Relaxed structures: P63mc ZnO(10-10) on Pmn21 Cu2HgSiSe4(110)

4 cells of ZnO(10-10) on 1 of Cu2HgSiSe4(110), with [1-210] along [001]; the film is strained by +1.7% and +0.8% in the plane and −1.4% along its normal. The learned potential PET-MAD placed the film on the substrate, for up to three pairs of terminations. DFT then relaxed up to 6 Å on each side of the interface, with the rest of the substrate held and the rest of the film rigid, and the same atoms of each slab alone.

The interface (20 Cu, 10 Hg, 64 O, 40 Se, 10 Si and 64 Zn atoms), relaxed in r2SCAN+rVV10:
208
Lattice="6.5741 0 0 0 10.4835 0 0 0 60.48" pbc="T T F"
Se 3.847 9.753 6.861
Se 0.986 1.954 7.376
Hg 6.305 10.172 7.517
Cu 3.158 1.23 7.948
Se 4.077 6.257 7.964
Se 1.033 8.156 8.648
Si 3.347 8.302 8.565
Cu 6.24 6.205 8.758
Se 4.399 2.766 9.2
Si 0.102 2.546 9.39
Se 1.03 4.6 9.75
Cu 3.456 4.909 9.801
Cu 0.017 9.26 10.531
Se 4.19 9.034 10.598
Hg 3.308 1.071 11.003
Se 0.636 1.053 11.061
Se 3.908 5.485 12.061
Hg 6.564 5.491 12.053
Cu 3.294 7.769 12.447
Se 0.908 8.002 12.472
Cu 0.007 1.874 13.218
Se 4.195 1.938 13.444
Si 3.34 4.045 13.762
Se 1.048 3.906 13.927
Se 4.335 8.804 14.332
Si 0.053 8.665 14.497
Se 0.908 0.288 14.816
Cu 3.294 0.352 15.042
Se 4.195 4.708 15.787
Cu 0.007 4.941 15.813
Se 0.621 7.225 16.198
Hg 3.277 7.219 16.206
Se 3.908 1.11 17.231
Hg 6.564 1.117 17.223
Cu 3.294 3.394 17.616
Se 0.908 3.627 17.642
Cu 0.007 7.983 18.387
Se 4.195 8.047 18.613
Si 3.34 10.154 18.932
Se 1.048 10.015 19.097
Se 4.335 4.43 19.502
Si 0.053 4.29 19.667
Se 0.908 6.397 19.985
Cu 3.294 6.461 20.211
Se 4.195 0.333 20.957
Cu 0.007 0.567 20.982
Hg 3.277 2.844 21.376
Se 0.621 2.851 21.368
Se 3.908 7.219 22.4
Hg 6.564 7.226 22.392
Cu 3.294 9.503 22.786
Se 0.908 9.736 22.811
Cu 0.007 3.609 23.557
Se 4.195 3.672 23.783
Si 3.34 5.779 24.101
Se 1.048 5.64 24.266
Se 4.335 0.055 24.672
Si 0.053 10.399 24.836
Se 0.908 2.022 25.155
Cu 3.294 2.086 25.381
Se 4.195 6.442 26.126
Cu 0.007 6.676 26.152
Hg 3.191 8.892 26.384
Se 0.587 8.978 26.554
Hg 0.027 2.756 27.626
Se 3.921 2.81 27.608
Se 0.908 5.332 27.902
Cu 3.315 5.164 28.019
Se 4.213 9.637 28.748
Cu 0.051 9.784 28.75
Si 3.361 1.227 29.192
Se 1.091 1.304 29.638
Si 0.145 6.182 29.888
Se 4.344 6.06 30.004
Cu 3.046 8.002 29.971
Se 0.786 8.253 30.421
Se 4.49 1.583 31.151
Se 0.854 4.8 31.522
Cu 0.224 2.443 31.588
Hg 3.632 4.089 31.567
Zn 3.579 1.049 33.477
Zn 0.332 6.23 33.499
O 3.573 8.062 33.491
O 0.276 2.697 33.591
O 3.536 3.011 33.638
O 0.284 8.103 33.662
Zn 0.287 0.789 33.789
Zn 3.58 6.227 33.791
O 2.023 0.243 34.32
Zn 1.966 8.703 34.296
Zn 5.179 8.707 34.297
O 5.141 0.239 34.359
Zn 1.849 3.521 34.447
Zn 5.258 3.508 34.412
O 5.266 5.471 34.362
O 1.931 5.48 34.457
Zn 1.957 0.856 36.253
Zn 5.202 0.869 36.265
O 1.922 2.83 36.292
O 5.221 2.845 36.274
Zn 5.245 6.147 36.255
Zn 1.927 6.169 36.307
O 1.945 8.131 36.264
O 5.21 8.109 36.259
O 0.293 0.239 37.106
O 3.578 0.232 37.139
Zn 3.572 3.501 37.138
O 0.289 5.468 37.139
O 3.593 5.479 37.126
Zn 0.286 8.727 37.114
Zn 3.583 8.727 37.136
Zn 0.283 3.489 37.154
Zn 0.291 0.869 38.997
Zn 3.578 0.869 38.997
O 0.291 2.858 39.008
O 3.578 2.858 39.008
Zn 0.291 6.111 38.997
Zn 3.578 6.111 38.997
O 0.291 8.1 39.008
O 3.578 8.1 39.008
O 1.935 0.236 39.89
O 5.222 0.236 39.89
Zn 1.934 3.49 39.899
Zn 5.221 3.49 39.899
O 1.935 5.478 39.89
O 5.222 5.478 39.89
Zn 1.934 8.732 39.899
Zn 5.221 8.732 39.899
Zn 1.934 0.869 41.757
Zn 5.221 0.869 41.757
O 1.934 2.858 41.768
O 5.221 2.858 41.768
Zn 1.934 6.111 41.757
Zn 5.221 6.111 41.757
O 1.934 8.1 41.768
O 5.221 8.1 41.768
O 0.291 0.236 42.65
O 3.578 0.236 42.65
O 0.291 5.478 42.65
O 3.578 5.478 42.65
Zn 0.291 3.49 42.659
Zn 3.578 3.49 42.659
Zn 0.291 8.732 42.659
Zn 3.578 8.732 42.659
Zn 0.291 0.869 44.517
Zn 3.578 0.869 44.517
O 0.291 2.858 44.528
O 3.578 2.858 44.528
Zn 0.291 6.111 44.517
Zn 3.578 6.111 44.517
O 0.291 8.1 44.528
O 3.578 8.1 44.528
O 1.935 0.236 45.41
O 5.222 0.236 45.41
Zn 1.934 3.49 45.419
Zn 5.221 3.49 45.419
O 1.935 5.478 45.41
O 5.222 5.478 45.41
Zn 1.934 8.732 45.419
Zn 5.221 8.732 45.419
Zn 1.934 0.869 47.277
Zn 5.221 0.869 47.277
O 1.934 2.858 47.288
O 5.221 2.858 47.288
Zn 1.934 6.111 47.277
Zn 5.221 6.111 47.277
O 1.934 8.1 47.288
O 5.221 8.1 47.288
O 0.291 0.236 48.17
O 3.578 0.236 48.17
Zn 0.291 3.49 48.179
Zn 3.578 3.49 48.179
O 0.291 5.478 48.17
O 3.578 5.478 48.17
Zn 0.291 8.732 48.179
Zn 3.578 8.732 48.179
O 0.292 2.844 50.041
O 3.579 2.844 50.041
O 0.292 8.086 50.041
O 3.579 8.086 50.041
Zn 0.291 0.854 50.056
Zn 3.578 0.854 50.056
Zn 0.291 6.096 50.056
Zn 3.578 6.096 50.056
O 1.935 0.233 50.924
O 5.222 0.233 50.924
Zn 1.935 3.508 50.869
Zn 5.222 3.508 50.869
O 1.935 5.475 50.924
O 5.222 5.475 50.924
Zn 1.935 8.75 50.869
Zn 5.222 8.75 50.869
O 1.932 2.851 52.784
O 5.219 2.851 52.784
O 1.932 8.093 52.784
O 5.219 8.093 52.784
Zn 1.932 0.873 52.884
Zn 5.219 0.873 52.884
Zn 1.932 6.114 52.884
Zn 5.219 6.114 52.884
Zn 0.288 3.668 53.334
Zn 3.575 3.668 53.334
Zn 0.288 8.91 53.334
Zn 3.575 8.91 53.334
O 0.289 0.25 53.624
O 3.576 0.25 53.624
O 0.289 5.492 53.624
O 3.576 5.492 53.624

The strained slab of P63mc ZnO(10-10) alone (64 O and 64 Zn atoms), relaxed in r2SCAN+rVV10:
128
Lattice="6.5741 0 0 0 10.4835 0 0 0 33.6" pbc="T T F"
O 0.29 2.855 6.765
O 3.577 2.856 6.764
O 0.291 8.098 6.765
O 3.578 8.098 6.764
Zn 0.29 1.032 7.055
Zn 3.577 1.033 7.054
Zn 0.29 6.274 7.054
Zn 3.577 6.274 7.055
Zn 1.934 3.48 7.506
Zn 5.221 3.48 7.505
Zn 1.935 8.722 7.506
Zn 5.221 8.722 7.506
O 1.934 0.217 7.606
O 5.221 0.217 7.605
O 1.934 5.459 7.606
O 5.221 5.459 7.606
Zn 1.934 0.874 9.521
Zn 5.221 0.874 9.521
O 1.935 2.84 9.464
O 5.223 2.841 9.463
Zn 1.934 6.116 9.521
Zn 5.221 6.116 9.521
O 1.935 8.083 9.464
O 5.223 8.083 9.464
O 0.291 0.21 10.349
O 3.578 0.21 10.348
Zn 0.291 3.462 10.334
Zn 3.579 3.461 10.333
O 0.291 5.452 10.348
O 3.578 5.452 10.349
Zn 0.291 8.704 10.334
Zn 3.579 8.703 10.334
Zn 0.291 0.855 12.209
Zn 3.578 0.855 12.209
O 0.291 2.844 12.22
O 3.579 2.844 12.22
Zn 0.291 6.096 12.209
Zn 3.578 6.096 12.209
O 0.291 8.086 12.22
O 3.579 8.086 12.22
O 1.935 0.222 13.102
O 5.222 0.222 13.102
Zn 1.935 3.476 13.111
Zn 5.222 3.476 13.111
O 1.935 5.464 13.102
O 5.222 5.464 13.102
Zn 1.935 8.718 13.111
Zn 5.222 8.718 13.111
Zn 1.935 0.855 14.969
Zn 5.222 0.855 14.969
O 1.935 2.844 14.98
O 5.222 2.844 14.98
Zn 1.935 6.096 14.969
Zn 5.222 6.096 14.969
O 1.935 8.086 14.98
O 5.222 8.086 14.98
O 0.292 0.222 15.862
O 3.579 0.222 15.862
Zn 0.291 3.476 15.871
Zn 3.578 3.476 15.871
O 0.292 5.464 15.862
O 3.579 5.464 15.862
Zn 0.291 8.718 15.871
Zn 3.578 8.718 15.871
Zn 0.291 0.855 17.729
Zn 3.578 0.855 17.729
O 0.291 2.844 17.74
O 3.579 2.844 17.74
Zn 0.291 6.096 17.729
Zn 3.578 6.096 17.729
O 0.291 8.086 17.74
O 3.579 8.086 17.74
O 1.935 0.222 18.622
O 5.222 0.222 18.622
Zn 1.935 3.476 18.631
Zn 5.222 3.476 18.631
O 1.935 5.464 18.622
O 5.222 5.464 18.622
Zn 1.935 8.718 18.631
Zn 5.222 8.718 18.631
Zn 1.935 0.855 20.489
Zn 5.222 0.855 20.489
O 1.935 2.844 20.5
O 5.222 2.844 20.5
Zn 1.935 6.096 20.489
Zn 5.222 6.096 20.489
O 1.935 8.086 20.5
O 5.222 8.086 20.5
O 0.292 0.222 21.382
O 3.579 0.222 21.382
Zn 0.291 3.476 21.391
Zn 3.578 3.476 21.391
O 0.292 5.464 21.382
O 3.579 5.464 21.382
Zn 0.291 8.718 21.391
Zn 3.578 8.718 21.391
Zn 0.291 0.84 23.268
Zn 3.579 0.84 23.268
O 0.292 2.83 23.253
O 3.579 2.83 23.253
Zn 0.291 6.082 23.268
Zn 3.579 6.082 23.268
O 0.292 8.072 23.253
O 3.579 8.072 23.253
O 1.935 0.219 24.136
O 5.223 0.219 24.136
Zn 1.935 3.494 24.081
Zn 5.223 3.494 24.081
O 1.935 5.461 24.136
O 5.223 5.461 24.136
Zn 1.935 8.736 24.081
Zn 5.223 8.736 24.081
O 1.932 2.837 25.996
O 5.22 2.837 25.996
O 1.932 8.079 25.996
O 5.22 8.079 25.996
Zn 1.933 0.859 26.096
Zn 5.22 0.859 26.096
Zn 1.933 6.1 26.096
Zn 5.22 6.1 26.096
Zn 0.288 3.654 26.546
Zn 3.576 3.654 26.546
Zn 0.288 8.896 26.546
Zn 3.576 8.896 26.546
O 0.289 0.236 26.836
O 3.576 0.236 26.836
O 0.289 5.478 26.836
O 3.576 5.478 26.836
